Relaxed structures: amorphous Ni62Zr21Fe17

A learned potential made each cell by melting and quenching, and DFT then relaxed it at 0 K.

A cell of the glass, with its volume free (17 Fe, 62 Ni and 21 Zr atoms), relaxed in r2SCAN:
100
Lattice="10.9603 0 0 0 10.9603 0 0 0 10.9603" pbc="T T T"
Fe 8.512 10.053 0.124
Ni 6.128 0.983 0.276
Fe 7.401 7.878 0.27
Fe 0.23 4.468 0.418
Ni 2.177 2.971 0.507
Ni 9.265 6.078 0.515
Zr 0.77 7.245 0.627
Ni 10.866 9.785 0.625
Ni 3.848 1.245 0.944
Zr 4.6 4.153 0.901
Ni 5.266 7.076 0.886
Ni 0.015 2.124 1.063
Ni 6.923 3.442 1.314
Zr 8.411 1.558 1.352
Ni 2.475 5.375 1.459
Ni 2.959 8.017 1.488
Zr 4.844 9.718 1.604
Zr 1.709 0.237 1.903
Ni 9.451 3.942 1.869
Ni 9.119 8.244 1.873
Ni 7.245 10.394 2.145
Zr 7.466 5.744 2.311
Ni 1.03 3.891 2.532
Ni 9.883 10.884 2.491
Ni 3.142 2.639 2.676
Fe 10.317 5.958 2.831
Zr 5.682 1.645 3.015
Ni 6.728 8.153 2.985
Ni 1.574 6.71 3.233
Zr 4.341 6.745 3.236
Zr 0.126 8.872 3.48
Ni 3.621 0.26 3.577
Ni 7.888 3.437 3.637
Ni 5.545 4.262 3.617
Zr 10.596 2.204 3.72
Ni 2.846 8.93 3.804
Ni 8.189 1.064 3.923
Ni 3.097 4.655 3.9
Ni 8.394 9.682 4.028
Fe 8.79 7.371 4.237
Ni 5.603 9.953 4.23
Ni 1.345 10.92 4.494
Fe 0.905 4.771 4.639
Fe 6.736 6.312 4.779
Ni 9.495 4.857 4.93
Zr 2.699 2.215 5.126
Ni 10.906 6.946 5.206
Ni 6.482 2.472 5.302
Ni 10.081 0.237 5.38
Ni 2.514 6.792 5.405
Ni 4.69 5.562 5.612
Fe 4.792 8.163 5.589
Ni 4.885 0.864 5.748
Fe 8.817 2.622 5.739
Ni 7.087 8.523 5.715
Fe 3.365 10.098 5.815
Ni 7.245 4.504 6.041
Ni 9.478 8.949 6.043
Zr 7.302 0.132 6.162
Ni 0.263 2.981 6.269
Ni 2.713 4.592 6.415
Zr 1.088 8.92 6.529
Fe 8.665 6.539 6.582
Ni 1.291 0.532 6.886
Zr 0.496 5.484 7.2
Fe 6.299 6.701 7.179
Zr 4.923 3.418 7.312
Fe 3.553 0.802 7.64
Ni 9.275 4.146 7.551
Ni 7.486 2.459 7.713
Ni 2.168 2.677 7.745
Fe 5.167 9.446 7.738
Zr 3.619 6.98 7.833
Zr 9.911 1.089 7.859
Ni 10.297 7.672 7.902
Zr 8.077 9.048 8.35
Ni 5.736 0.905 8.42
Ni 7.056 4.737 8.355
Ni 2.686 9.677 8.384
Ni 0.192 9.782 9.018
Ni 0.144 3.225 9.066
Fe 8.399 6.416 9.113
Ni 1.45 7.553 9.06
Ni 4.94 5.088 9.338
Ni 7.82 0.761 9.42
Ni 5.988 7.355 9.372
Zr 2.364 4.566 9.491
Ni 10.659 5.762 9.514
Ni 3.936 2.388 9.678
Zr 1.591 1.022 9.776
Ni 6.295 2.982 9.853
Fe 4.194 10.925 9.947
Zr 8.79 3.588 10.085
Ni 4.154 8.637 10.071
Ni 6.286 9.803 10.082
Fe 9.738 8.162 10.158
Ni 10.04 0.808 10.354
Ni 3.383 6.557 10.543
Ni 6.838 5.451 10.726
Ni 2.125 9.572 10.719

A cell of the glass, with its volume free (17 Fe, 62 Ni and 21 Zr atoms), relaxed in r2SCAN:
100
Lattice="10.9416 0 0 0 10.9416 0 0 0 10.9416" pbc="T T T"
Fe 3.473 5.448 0.138
Ni 6.57 1.426 0.32
Ni 10.808 6.26 0.283
Fe 7.177 8.463 0.317
Ni 8.245 10.526 0.308
Zr 10.28 8.746 0.36
Ni 4.265 0.927 0.538
Ni 1.279 4.269 0.631
Ni 8.806 4.771 0.772
Zr 4.265 8.373 1.141
Ni 10.436 0.384 1.448
Ni 1.91 6.564 1.417
Ni 1.974 1.885 1.506
Ni 3.958 3.25 1.491
Fe 6.791 5.964 1.67
Ni 8.938 7.047 1.726
Ni 1.825 9.036 1.662
Ni 7.488 3.183 1.803
Ni 6.077 10.352 1.817
Zr 10.281 2.934 2.04
Fe 8.06 0.96 2.137
Fe 4.473 5.947 2.229
Ni 10.628 5.357 2.444
Fe 5.654 1.75 2.519
Ni 6.801 8.102 2.638
Fe 8.737 9.494 2.734
Ni 0.266 7.681 2.754
Zr 3.463 10.907 2.88
Zr 2.281 4.393 2.98
Fe 5.62 4.053 3.142
Ni 8.279 4.985 3.218
Ni 2.725 7.528 3.4
Zr 0.508 10.086 3.637
Ni 0.925 1.859 3.661
Ni 3.343 2.311 3.832
Ni 9.5 0.856 3.905
Ni 4.907 8.855 3.885
Zr 9.371 7.091 4.337
Ni 0.999 5.917 4.358
Zr 6.716 10.84 4.414
Zr 7.951 2.868 4.502
Zr 5.975 6.348 4.514
Ni 10.283 4.092 4.582
Fe 5.338 2.348 4.85
Ni 7.294 8.501 4.947
Ni 2.773 9.294 4.961
Ni 4.129 4.421 5.173
Ni 2.203 0.664 5.306
Ni 0.749 7.968 5.321
Fe 9.283 9.862 5.319
Ni 1.716 3.525 5.371
Ni 4.46 10.849 5.588
Ni 8.239 5.303 5.677
Fe 3.062 6.895 5.67
Zr 10.895 1.752 6.058
Ni 8.43 1.032 6.304
Ni 5.082 8.483 6.353
Ni 0.617 10.045 6.365
Ni 6.109 1.228 6.711
Zr 0.233 5.392 6.703
Ni 5.05 5.995 6.83
Zr 3.478 2.255 6.939
Ni 7.204 7.236 6.919
Ni 9.159 3.552 7
Fe 9.759 8.126 6.988
Ni 7.41 9.702 7.002
Ni 2.772 4.929 7.124
Zr 6.416 3.787 7.164
Zr 2.816 9.81 7.465
Ni 1.459 7.5 7.604
Fe 9.733 10.511 7.682
Ni 5.3 10.385 7.944
Ni 1.12 3.248 7.973
Fe 8.681 5.805 7.951
Ni 1.152 0.81 8.381
Ni 9.895 1.951 8.524
Zr 3.766 7.028 8.675
Ni 4.366 4.481 8.812
Ni 6.517 5.807 8.793
Ni 0.44 9.277 8.807
Zr 7.589 0.806 8.887
Ni 6.154 8.327 8.858
Ni 5.396 2.13 9.044
Ni 10.542 6.997 9.003
Fe 8.549 8.747 9.032
Ni 3.634 0.636 9.119
Ni 7.948 3.671 9.254
Ni 1.68 5.499 9.312
Zr 10.351 4.276 9.676
Ni 3.909 9.288 9.756
Ni 10.141 0.058 9.95
Zr 2.769 2.853 10.034
Fe 8.317 6.55 10.254
Ni 1.814 7.842 10.259
Ni 5.879 10.332 10.307
Ni 0.367 2.017 10.57
Fe 5.598 6.641 10.703
Zr 1.839 10.704 10.749
Zr 5.944 3.932 10.843
Ni 8.895 2.104 10.924

A cell of the glass, with its volume free (17 Fe, 62 Ni and 21 Zr atoms), relaxed in r2SCAN:
100
Lattice="10.9539 0 0 0 10.9539 0 0 0 10.9539" pbc="T T T"
Ni 4.969 5.064 0.168
Zr 10.458 10.692 0.203
Ni 5.434 7.623 0.357
Ni 0.598 8.29 0.398
Ni 3.263 8.793 0.372
Fe 2.458 0.048 0.652
Ni 7.067 4.025 0.775
Zr 0.353 4.144 0.758
Zr 5.39 10.218 0.781
Ni 9.007 2.756 1.14
Zr 2.557 6.535 1.126
Ni 9.075 5.309 1.412
Ni 8.104 10.609 1.417
Ni 0.169 1.72 1.626
Ni 6.617 1.811 1.676
Fe 2.51 2.682 1.666
Zr 9.175 8.09 1.779
Fe 5.092 3.57 2.106
Fe 4.215 1.227 2.321
Ni 6.793 8.697 2.296
Zr 6.531 6.116 2.399
Ni 1.501 8.88 2.431
Ni 0.259 6.53 2.477
Ni 4.449 7.8 2.635
Ni 1.843 0.37 2.798
Ni 10.514 10.462 2.833
Ni 3.953 5.449 2.881
Ni 3.68 9.91 2.862
Ni 1.748 4.601 2.981
Ni 10.165 3.809 3.075
Ni 7.666 3.842 3.168
Ni 6.175 10.906 3.15
Zr 8.591 1.48 3.5
Ni 9.19 5.861 3.72
Ni 3.383 3.106 3.917
Fe 2.414 7.209 3.897
Ni 8.388 9.904 3.91
Ni 5.755 2.101 4.001
Zr 0.782 2.083 4.141
Ni 5.409 4.344 4.343
Ni 7.858 7.654 4.353
Zr 10.616 8.279 4.506
Fe 6.023 9.068 4.602
Ni 5.163 6.746 4.716
Ni 1.691 9.861 4.711
Zr 3.805 0.58 4.977
Zr 0.444 5.261 5.034
Ni 7.257 5.412 5.029
Ni 3.806 8.763 5.101
Ni 3.262 5.291 5.181
Ni 10.363 10.912 5.203
Ni 9.153 3.811 5.377
Ni 6.497 0.27 5.504
Fe 6.925 3.011 5.834
Fe 1.93 3.362 6.033
Ni 8.609 1.216 6.102
Fe 9.008 6.434 6.11
Ni 4.359 3.13 6.188
Ni 1.876 7.726 6.195
Ni 1.48 0.715 6.336
Ni 6.706 7.307 6.514
Ni 5.356 5.227 6.628
Zr 8.488 9.339 6.603
Fe 0.439 9.636 6.931
Ni 4.135 7.411 7.109
Fe 5.559 9.359 7.139
Ni 2.935 9.841 7.096
Zr 10.619 2.352 7.162
Ni 4.738 0.592 7.267
Ni 7.727 4.815 7.364
Fe 10.845 7.296 7.403
Ni 10.386 4.996 7.496
Zr 2.381 5.457 7.627
Ni 7.186 0.261 7.773
Fe 5.865 2.454 7.948
Zr 2.812 2.151 8.068
Ni 8.235 2.548 8.062
Ni 8.588 7.036 8.394
Ni 9.43 0.26 8.458
Ni 4.423 4.25 8.668
Fe 0.911 0.191 8.81
Zr 5.997 6.466 8.879
Ni 0.844 3.748 9
Zr 1.888 8.449 9.099
Ni 10.206 9.005 9.051
Ni 4.659 8.778 9.26
Ni 5.64 0.077 9.385
Fe 3.303 10.833 9.384
Ni 6.611 3.962 9.5
Zr 9.022 4.498 9.689
Ni 3.585 6.563 9.717
Ni 1.032 5.99 9.817
Zr 7.633 9.105 9.84
Ni 10.257 2.119 9.951
Zr 7.728 1.415 10.314
Fe 2.795 4.246 10.348
Fe 9.978 6.99 10.303
Ni 1.697 1.94 10.469
Zr 4.61 2.232 10.666
Ni 7.641 6.56 10.896

A cell of the glass, with its volume free (17 Fe, 62 Ni and 21 Zr atoms), relaxed in r2SCAN:
100
Lattice="10.9513 0 0 0 10.9513 0 0 0 10.9513" pbc="T T T"
Ni 2.163 3.967 0.115
Zr 3.982 2.103 0.196
Ni 10.89 3.101 0.158
Ni 1.403 8.033 0.292
Fe 10.149 9.634 0.274
Ni 6.403 1.902 0.39
Zr 6.845 4.471 0.35
Ni 8.666 2.503 0.724
Ni 1.362 10.585 0.934
Ni 9.884 7.406 1.018
Ni 9.438 4.88 1.099
Zr 5.514 9.665 1.11
Fe 7.586 7.074 1.196
Ni 5.297 6.548 1.261
Ni 1.612 1.901 1.377
Ni 8.248 9.349 1.57
Zr 2.724 6.114 1.667
Ni 3.008 8.947 1.757
Ni 4.65 4.19 1.908
Ni 3.452 0.302 1.988
Ni 7.442 0.717 2.032
Zr 10.065 0.872 2.093
Fe 0.665 3.993 2.171
Ni 7.113 3.254 2.512
Ni 5.294 1.726 2.584
Ni 0.193 6.26 2.773
Zr 0.497 9.003 2.834
Fe 8.643 5.685 3.047
Ni 9.372 3.155 3.052
Ni 4.593 7.818 3.119
Ni 6.298 5.544 3.157
Ni 9.299 7.925 3.341
Ni 1.456 0.402 3.371
Zr 3.069 2.651 3.48
Ni 5.841 10.515 3.556
Ni 8.334 10.191 3.656
Ni 2.332 7.562 3.877
Zr 6.86 7.975 4.019
Ni 0.547 2.517 4.101
Ni 5.444 3.579 4.193
Ni 1.743 4.92 4.232
Zr 3.508 9.986 4.361
Zr 7.412 1.524 4.531
Fe 10.274 4.669 4.531
Ni 10.199 0.522 4.569
Ni 7.869 4.204 4.767
Zr 4.107 5.818 4.906
Ni 4.771 1.333 5.236
Ni 1.06 9.832 5.334
Ni 8.779 6.636 5.351
Zr 0.461 6.933 5.499
Ni 2.31 1.138 5.673
Ni 9.58 2.665 5.707
Ni 4.966 8.118 5.743
Zr 9.294 9.315 5.748
Ni 6.488 5.861 5.773
Ni 6.696 10.093 5.82
Ni 3.569 3.45 5.985
Ni 2.652 8.186 6.411
Zr 1.08 3.397 6.486
Ni 0.143 0.731 6.704
Ni 8.568 0.785 6.734
Zr 6.052 3.514 6.661
Ni 2.568 5.587 7.019
Ni 6.189 1.119 7.178
Zr 9.144 4.855 7.246
Ni 0.498 8.787 7.422
Zr 6.975 7.672 7.491
Zr 4.518 10.057 7.466
Ni 2.072 10.567 7.587
Fe 3.814 1.695 7.735
Ni 9.467 7.461 7.651
Ni 4.877 5.265 8.033
Ni 10.169 2.345 8.14
Ni 4.308 7.462 8.055
Fe 0.65 6.356 8.168
Ni 7.25 10.25 8.253
Zr 9.729 10.354 8.543
Fe 3.093 3.768 8.65
Ni 7.072 4.841 8.748
Fe 2.355 8.387 8.875
Zr 7.785 2.072 9.027
Fe 0.637 4.196 9.064
Ni 5.39 3.066 9.196
Zr 1.471 1.55 9.337
Ni 5.465 0.566 9.521
Fe 2.532 6.05 9.572
Ni 5.604 9.091 9.575
Fe 10.649 7.869 9.661
Ni 0.986 10.006 9.698
Ni 9.249 4.022 9.781
Fe 8.721 6.301 9.876
Fe 6.053 6.805 9.969
Fe 8.04 8.55 10.134
Ni 10.115 0.985 10.433
Ni 3.391 10.277 10.358
Ni 4.392 4.974 10.491
Ni 3.865 7.782 10.652
Fe 7.82 10.879 10.721
Fe 0.351 5.736 10.902

A cell of the glass, with its volume free (17 Fe, 62 Ni and 21 Zr atoms), relaxed in r2SCAN:
100
Lattice="10.9524 0 0 0 10.9524 0 0 0 10.9524" pbc="T T T"
Zr 3.134 0.073 0.189
Ni 0.866 1.435 0.235
Ni 4.749 4.604 0.322
Fe 4.913 8.719 0.532
Zr 6.896 6.612 0.703
Fe 5.252 1.904 0.848
Ni 9.565 6.934 0.879
Ni 7.193 9.145 1.032
Ni 8.675 2.729 1.331
Fe 6.684 3.883 1.324
Ni 7.473 0.633 1.436
Fe 0.046 3.323 1.488
Ni 1 8.103 1.475
Zr 2.823 3.353 1.599
Zr 3.819 6.506 1.822
Zr 9.606 9.54 1.755
Ni 10.203 1.043 1.925
Fe 1.023 5.748 2.004
Ni 5.329 10.531 1.953
Ni 1.314 10.686 1.995
Ni 3.215 9.205 2.42
Ni 3.54 0.949 2.665
Zr 9.288 5.135 2.76
Ni 5.652 8.125 2.765
Ni 4.944 3.938 2.98
Ni 7.985 7.568 2.987
Ni 1.241 1.835 3.05
Ni 10.354 7.391 3.213
Ni 7.233 9.895 3.323
Zr 6.056 1.561 3.491
Ni 7.607 3.482 3.52
Ni 2.06 7.266 3.495
Fe 8.567 0.794 3.65
Ni 9.966 2.726 3.673
Fe 0.758 9.194 3.698
Ni 0.973 4.112 3.793
Fe 3.009 5.253 4.146
Ni 10.638 0.174 4.171
Zr 6.263 5.765 4.184
Fe 2.139 0.088 4.367
Zr 4.642 9.899 4.579
Ni 4.272 7.287 4.691
Zr 3.352 2.624 4.76
Ni 8.664 6.369 5.126
Ni 6.641 8.197 5.108
Zr 9.098 8.978 5.235
Zr 0.476 6.405 5.322
Ni 2.325 8.763 5.252
Ni 6.129 3.338 5.439
Ni 7.135 0.013 5.477
Fe 8.46 2.443 5.484
Zr 0.469 2.039 5.821
Ni 5.041 1.186 6.08
Ni 10.099 4.331 6.085
Ni 4.489 4.873 6.12
Ni 1.913 4.355 6.15
Fe 0.569 10.117 6.226
Ni 9.365 0.406 6.448
Ni 2.85 6.619 6.455
Fe 2.637 0.241 6.709
Fe 5.897 9.683 6.959
Ni 3.587 8.991 7.085
Ni 7.135 1.635 7.239
Zr 7.68 4.752 7.203
Ni 3.177 2.593 7.283
Ni 9.868 6.708 7.308
Ni 7.774 7.805 7.312
Ni 1.091 8.074 7.261
Zr 5.379 7.062 7.455
Ni 9.319 2.565 7.799
Ni 5.466 3.216 7.783
Ni 9.919 9.116 7.762
Ni 0.784 3.261 8.006
Ni 1.149 5.722 8.106
Zr 4.751 0.706 8.538
Zr 3.568 4.817 8.611
Zr 7.824 10.457 8.557
Zr 10.86 0.51 8.731
Fe 10.049 4.755 8.696
Ni 2.813 7.425 8.726
Ni 2.106 9.832 8.804
Ni 2.211 1.392 9.003
Ni 4.495 9.177 9.246
Ni 6.324 5.088 9.422
Ni 8.459 6.627 9.393
Ni 6.66 8.279 9.609
Zr 0.161 7.575 9.717
Zr 7.238 2.465 9.833
Ni 4.029 2.698 9.971
Ni 10.048 2.818 10.166
Fe 1.572 3.492 10.155
Ni 4.603 6.775 10.161
Ni 8.98 8.947 10.218
Ni 6.069 10.776 10.574
Ni 9.191 0.528 10.679
Ni 2.264 5.884 10.686
Fe 8.585 4.691 10.79
Fe 2.655 8.412 10.837
Ni 0.432 9.969 10.798
Ni 10.917 5.084 10.917

A cell of the glass, with its volume free (17 Fe, 62 Ni and 21 Zr atoms), relaxed in r2SCAN:
100
Lattice="10.9625 0 0 0 10.9625 0 0 0 10.9625" pbc="T T T"
Ni 7.134 2.131 0.018
Zr 4.457 3.678 0.029
Ni 2.955 6.207 0.008
Fe 9.694 2.239 0.238
Zr 8.165 4.528 0.313
Zr 1.438 2.277 0.505
Zr 10.014 8.49 0.522
Ni 0.09 0.065 0.603
Ni 5.347 6.064 0.649
Ni 2.888 0.052 0.844
Ni 7.624 7.058 0.821
Fe 8.572 0.368 0.861
Zr 3.592 8.543 1.062
Zr 5.59 0.387 1.24
Ni 7.423 9.395 1.422
Ni 2.246 4.52 1.484
Ni 1.3 7.103 1.582
Ni 9.792 6.212 1.74
Ni 5.968 3.37 1.906
Ni 10.504 3.784 1.894
Ni 3.642 2.073 2.017
Fe 1.214 9.448 2.069
Ni 5.822 7.742 2.306
Ni 3.552 6.442 2.531
Ni 9.711 9.983 2.548
Fe 6.853 5.458 2.607
Fe 10.462 1.365 2.666
Ni 1.68 0.586 2.82
Zr 8.106 2.637 2.886
Ni 3.766 10.243 3.075
Ni 7.857 0.214 3.208
Ni 1.574 2.938 3.191
Zr 8.276 7.829 3.349
Ni 5.63 1.641 3.525
Zr 4.027 4.18 3.518
Zr 0.879 5.542 3.542
Ni 10.845 7.979 3.492
Ni 9.013 4.967 3.616
Ni 6.071 9.849 3.668
Fe 4.405 8.129 4.092
Fe 0.122 10.389 4.326
Fe 10.507 3.24 4.423
Ni 5.791 6.354 4.443
Ni 6.458 3.94 4.596
Zr 3.354 1.276 4.66
Zr 2.05 8.697 4.937
Fe 9.424 1.195 4.982
Ni 3.327 6.132 4.979
Ni 0.885 1.478 5.136
Ni 8.756 9.824 5.074
Ni 1.851 3.879 5.423
Fe 8.032 5.926 5.459
Zr 6.701 0.87 5.641
Ni 4.511 10.063 5.58
Ni 8.433 3.321 5.714
Ni 10.293 5.149 5.809
Ni 4.436 3.156 5.885
Fe 9.808 7.772 5.921
Zr 6.594 8.484 5.948
Fe 1.38 6.401 6.256
Ni 2.185 10.716 6.555
Ni 10.402 2.506 6.948
Zr 5.68 5.421 6.918
Ni 3.801 7.373 6.966
Ni 6.472 2.898 7.128
Ni 3.139 4.879 7.133
Zr 10.654 10.571 7.063
Ni 4.291 1.004 7.232
Zr 2.045 2.189 7.546
Fe 0.722 4.512 7.661
Ni 8.11 7.2 7.732
Ni 1.496 8.425 7.656
Ni 3.797 9.6 7.746
Ni 8.304 9.721 7.656
Ni 6.034 10.492 7.757
Ni 10.614 6.546 7.918
Zr 8.739 4.656 7.994
Ni 4.399 3.247 8.318
Zr 8.392 1.547 8.522
Fe 5.831 8.258 8.527
Ni 2.035 6.267 8.639
Ni 10.25 8.595 8.769
Ni 0.158 1.178 9.182
Fe 5.686 1.5 9.211
Ni 4.429 5.587 9.166
Ni 10.573 3.358 9.33
Ni 6.536 3.906 9.279
Fe 3.659 7.912 9.346
Ni 2.343 3.996 9.497
Fe 6.7 6.323 9.614
Zr 1.806 10.256 9.56
Ni 9.487 10.564 9.745
Ni 3.374 1.521 9.844
Ni 8.001 8.572 9.782
Ni 9.166 6.534 9.9
Ni 4.512 10.293 9.945
Ni 7.01 10.656 10.018
Ni 1.298 7.887 10.179
Zr 0.377 5.387 10.689
Ni 5.838 8.42 10.868
